Relaxed structures: Fm-3m Rb2PbCl6(110) on P-4m2 InGaAs2(100) [zincblende (110)]

1 cell of Rb2PbCl6(110) on 3 of InGaAs2(100), with [1-10] along [011]; the film is strained by +1.3% and −0.3% in the plane and −0.1% along its normal. The learned potential PET-MAD placed the film on the substrate, for up to three pairs of terminations. DFT then relaxed up to 6 Å on each side of the interface, with the rest of the substrate held and the rest of the film rigid, and the same atoms of each slab alone.

The interface (36 As, 42 Cl, 18 Ga, 18 In, 7 Pb and 14 Rb atoms), relaxed in r2SCAN+rVV10:
135
Lattice="4.1287 5.929 0 -8.2574 5.929 0 0 0 64" pbc="T T F"
As -0.004 1.472 6.856
As -4.133 7.401 6.856
As -0.004 7.401 6.856
Ga -2.068 2.571 7.624
Ga -6.197 8.5 7.624
Ga -2.068 8.5 7.624
In 0.001 0.029 9.091
In -4.128 5.958 9.091
In 0.001 5.958 9.091
As -2.065 4.346 9.285
As 2.063 4.346 9.285
As -2.065 10.274 9.285
As 0.002 1.565 11.261
Ga -2.063 2.944 11.327
As -4.127 7.494 11.261
As 0.002 7.494 11.261
Ga -6.191 8.873 11.327
Ga -2.063 8.873 11.327
In 0 0 13.362
As -2.064 4.327 13.362
As 2.064 4.327 13.362
In -4.129 5.929 13.362
In 0 5.929 13.362
As -2.064 10.256 13.362
As 0 1.602 15.427
Ga -2.064 2.965 15.427
Ga 2.064 2.965 15.427
As -4.129 7.531 15.427
As 0 7.531 15.427
Ga -2.064 8.893 15.427
In 0 0 17.491
As -2.064 4.327 17.491
As 2.064 4.327 17.491
In -4.129 5.929 17.491
In 0 5.929 17.491
As -2.064 10.256 17.491
As 0 1.602 19.555
Ga -2.064 2.965 19.555
Ga 2.064 2.965 19.555
As -4.129 7.531 19.555
As 0 7.531 19.555
Ga -2.064 8.893 19.555
In 0 0 21.62
As -2.064 4.327 21.62
As 2.064 4.327 21.62
In -4.129 5.929 21.62
In 0 5.929 21.62
As -2.064 10.256 21.62
As 0 1.602 23.684
Ga -2.064 2.965 23.684
Ga 2.064 2.965 23.684
As -4.129 7.531 23.684
As 0 7.531 23.684
Ga -2.064 8.893 23.684
As 2.053 4.383 25.657
As -2.066 4.3 25.776
In -8.232 5.944 25.766
In -4.117 5.93 25.753
In -0.042 5.964 25.788
As -2.059 10.241 25.771
Ga -6.201 8.867 27.608
As -0.006 1.623 27.842
As -4.114 7.55 27.839
Ga -2.067 3.027 27.925
As 0.006 7.535 27.892
Ga -2.047 8.963 27.913
As 2.073 4.497 29.49
In -4.15 5.544 29.498
In -8.028 5.839 29.799
In -0.228 5.845 29.895
As -2.105 4.096 30.131
As -2.05 10.016 30.149
Cl -5.973 8.747 30.962
Cl -0.357 0.883 32.03
Cl -0.106 6.909 32.112
Pb 2.004 4.626 33.566
Rb -2.22 2.983 33.978
Cl -4.109 9.098 33.974
Rb -6.4 6.097 34.292
Cl 0.73 3.148 35.389
Cl -3.116 5.956 35.608
Cl 2.74 6.154 35.585
Cl -1.041 8.968 35.657
Rb -4.296 9.065 37.357
Cl -2.09 3.078 37.519
Pb -4.145 4.521 37.464
Cl -6.222 6.003 37.496
Rb -0.025 5.987 37.538
Cl 0.981 3.074 39.241
Cl -3.143 6.016 39.234
Cl 3.053 6.011 39.239
Cl -1.081 9.003 39.235
Rb -2.113 3.059 41.031
Pb 2.015 4.545 41.029
Rb -6.242 6.036 41.032
Cl -0.044 6.026 41.029
Cl -4.18 9 41.031
Cl 0.984 3.074 42.818
Cl -3.14 6.011 42.822
Cl 3.05 6.016 42.817
Cl -1.084 9.003 42.824
Cl -2.115 3.071 44.614
Pb -4.178 4.545 44.612
Cl -6.237 6.026 44.612
Rb -0.048 6.036 44.614
Rb -4.178 8.988 44.614
Cl 0.981 3.074 46.406
Cl -3.143 6.016 46.4
Cl 3.053 6.011 46.404
Cl -1.081 9.003 46.401
Rb -2.113 3.059 48.197
Pb 2.015 4.545 48.194
Rb -6.242 6.036 48.197
Cl -0.044 6.026 48.194
Cl -4.18 9 48.196
Cl 0.984 3.074 49.984
Cl -3.14 6.011 49.987
Cl 3.05 6.016 49.983
Cl -1.084 9.003 49.989
Cl -2.11 3.072 51.748
Pb -4.177 4.545 51.776
Cl -6.243 6.02 51.75
Rb -0.031 6.023 51.771
Rb -4.195 8.999 51.774
Cl 1.014 3.106 53.541
Cl 3.022 5.975 53.539
Cl -3.162 5.992 53.609
Cl -1.06 9.025 53.612
Rb -1.949 2.914 55.138
Rb -6.405 6.176 55.149
Cl -0.056 6.012 55.317
Cl -4.169 9.006 55.326
Pb 2.016 4.544 55.429
Cl 0.928 3.005 57.08
Cl 3.1 6.09 57.074

The strained slab of Fm-3m Rb2PbCl6(110) alone (42 Cl, 7 Pb and 14 Rb atoms), relaxed in r2SCAN+rVV10:
63
Lattice="4.1287 5.929 0 -8.2574 5.929 0 0 0 38.4" pbc="T T F"
Cl 0.936 3.017 6.738
Cl 3.121 6.113 6.74
Pb 2.03 4.562 8.382
Cl -0.042 6.028 8.513
Cl -4.156 9.026 8.507
Rb -1.932 2.929 8.675
Rb -6.395 6.197 8.668
Cl -3.146 6.013 10.218
Cl -1.052 9.04 10.219
Cl 1.027 3.125 10.282
Cl 3.036 5.996 10.283
Pb -4.163 4.563 12.037
Rb -0.012 6.039 12.031
Rb -4.182 9.018 12.032
Cl -2.098 3.094 12.07
Cl -6.228 6.032 12.068
Cl 0.994 3.092 13.829
Cl -3.13 6.035 13.823
Cl 3.066 6.03 13.828
Cl -1.067 9.021 13.824
Rb -2.1 3.077 15.619
Pb 2.028 4.564 15.617
Cl -0.03 6.044 15.617
Rb -6.228 6.054 15.62
Cl -4.166 9.018 15.619
Cl 0.997 3.092 17.407
Cl -3.127 6.03 17.41
Cl 3.063 6.035 17.405
Cl -1.07 9.021 17.412
Cl -2.102 3.089 19.202
Pb -4.165 4.564 19.2
Cl -6.223 6.044 19.2
Rb -0.035 6.054 19.203
Rb -4.164 9.006 19.202
Cl 0.994 3.092 20.995
Cl -3.13 6.035 20.988
Cl 3.066 6.03 20.993
Cl -1.067 9.021 20.989
Rb -2.1 3.077 22.785
Pb 2.028 4.564 22.783
Cl -0.03 6.044 22.783
Rb -6.228 6.054 22.786
Cl -4.166 9.018 22.785
Cl 0.997 3.092 24.572
Cl -3.127 6.03 24.576
Cl 3.063 6.035 24.571
Cl -1.07 9.021 24.578
Cl -2.096 3.09 26.337
Cl -6.229 6.039 26.339
Pb -4.163 4.563 26.364
Rb -0.017 6.041 26.359
Rb -4.181 9.017 26.363
Cl 1.028 3.124 28.13
Cl 3.036 5.993 28.128
Cl -3.148 6.011 28.198
Cl -1.047 9.044 28.2
Rb -1.935 2.933 29.727
Rb -6.392 6.194 29.737
Cl -0.043 6.03 29.906
Cl -4.156 9.024 29.914
Pb 2.029 4.562 30.017
Cl 0.941 3.023 31.668
Cl 3.114 6.109 31.662

The interface (36 As, 42 Cl, 18 Ga, 18 In, 7 Pb and 14 Rb atoms), relaxed in r2SCAN+rVV10:
135
Lattice="4.1287 5.929 0 -8.2574 5.929 0 0 0 64" pbc="T T F"
As -2.07 4.101 7.013
As 2.058 4.101 7.013
As -2.07 10.031 7.013
In -4.135 5.509 7.651
In -0.006 5.509 7.651
In -4.135 11.438 7.651
Ga -2.063 2.978 9.213
Ga 2.066 2.978 9.213
Ga -2.063 8.907 9.213
As 0 1.605 9.26
As -4.128 7.534 9.26
As 0 7.534 9.26
As -2.064 4.307 11.329
As 2.065 4.307 11.329
As -2.064 10.236 11.329
In -4.128 5.923 11.352
In 0.001 5.923 11.352
In -4.128 11.852 11.352
As 0 1.602 13.401
Ga -2.064 2.965 13.401
Ga 2.064 2.965 13.401
As -4.129 7.531 13.401
As 0 7.531 13.401
Ga -2.064 8.893 13.401
In 0 0 15.465
As -2.064 4.327 15.465
As 2.064 4.327 15.465
In -4.129 5.929 15.465
In 0 5.929 15.465
As -2.064 10.256 15.465
As 0 1.602 17.53
Ga -2.064 2.965 17.53
Ga 2.064 2.965 17.53
As -4.129 7.531 17.53
As 0 7.531 17.53
Ga -2.064 8.893 17.53
In 0 0 19.594
As -2.064 4.327 19.594
As 2.064 4.327 19.594
In -4.129 5.929 19.594
In 0 5.929 19.594
As -2.064 10.256 19.594
As 0 1.602 21.658
Ga -2.064 2.965 21.658
Ga 2.064 2.965 21.658
As -4.129 7.531 21.658
As 0 7.531 21.658
Ga -2.064 8.893 21.658
In 0 0 23.723
As -2.064 4.327 23.723
As 2.064 4.327 23.723
In -4.129 5.929 23.723
In 0 5.929 23.723
As -2.064 10.256 23.723
As -0.017 7.57 25.726
Ga -2.049 2.954 25.769
As -4.135 7.473 25.848
Ga -6.178 8.868 25.762
Ga -2.111 8.9 25.782
As 0.005 1.561 25.856
In -0.014 5.864 27.682
As -2.107 4.343 27.804
As 2.103 4.354 27.795
As -2.06 10.244 27.851
In 0.032 0.065 28.066
In -4.154 5.98 28.053
Ga -6.248 8.539 29.5
As -0.002 7.59 29.649
Ga -1.909 2.882 29.767
Ga -2.3 8.806 29.841
As 0.019 1.478 30.318
As -4.239 7.389 30.274
Cl 0.415 5.902 31.098
Cl -2.148 10.158 31.64
Cl -2.409 4.104 31.655
Pb -0.071 7.955 33.415
Rb -4.382 6.301 33.788
Cl 2.087 6.598 34.009
Rb -0.239 3.546 34.082
Cl -1.429 6.491 35.166
Cl -3.565 3.623 35.409
Cl -5.229 9.273 35.439
Cl -7.247 6.324 35.516
Cl -0.078 3.39 37.309
Rb 1.894 6.44 37.3
Pb -6.252 7.846 37.304
Cl -4.186 6.423 37.389
Rb -2.146 9.317 37.385
Cl -3.194 3.417 39.085
Cl -7.328 6.409 39.081
Cl -1.138 6.408 39.087
Cl -5.262 9.351 39.08
Rb -0.102 3.442 40.877
Rb -4.231 6.393 40.877
Cl 1.959 6.405 40.876
Pb -0.104 7.88 40.875
Cl -2.162 9.361 40.875
Cl -3.197 3.422 42.663
Cl -7.331 6.409 42.669
Cl -1.135 6.409 42.664
Cl -5.259 9.346 42.667
Cl -0.098 3.432 44.457
Cl -4.234 6.405 44.459
Rb 1.961 6.393 44.459
Pb -6.297 7.88 44.457
Rb -2.167 9.371 44.46
Cl -7.328 6.409 46.246
Cl -5.262 9.351 46.245
Cl -3.194 3.417 46.25
Cl -1.138 6.408 46.252
Rb -0.102 3.442 48.043
Rb -4.231 6.393 48.042
Cl 1.959 6.405 48.042
Pb -0.104 7.88 48.04
Cl -2.162 9.361 48.04
Cl -3.197 3.422 49.828
Cl -7.331 6.409 49.835
Cl -1.135 6.409 49.829
Cl -5.259 9.346 49.833
Cl -0.104 3.426 51.596
Cl -4.228 6.406 51.594
Rb 1.944 6.404 51.62
Pb -6.295 7.88 51.621
Rb -2.149 9.357 51.616
Cl -3.225 3.381 53.385
Cl -1.104 6.441 53.387
Cl -7.307 6.431 53.457
Cl -5.28 9.327 53.455
Rb -0.266 3.581 54.994
Rb -4.067 6.249 54.984
Cl 1.97 6.412 55.172
Cl -2.175 9.347 55.163
Pb -0.103 7.878 55.274
Cl -3.147 3.496 56.92
Cl -1.191 6.339 56.925
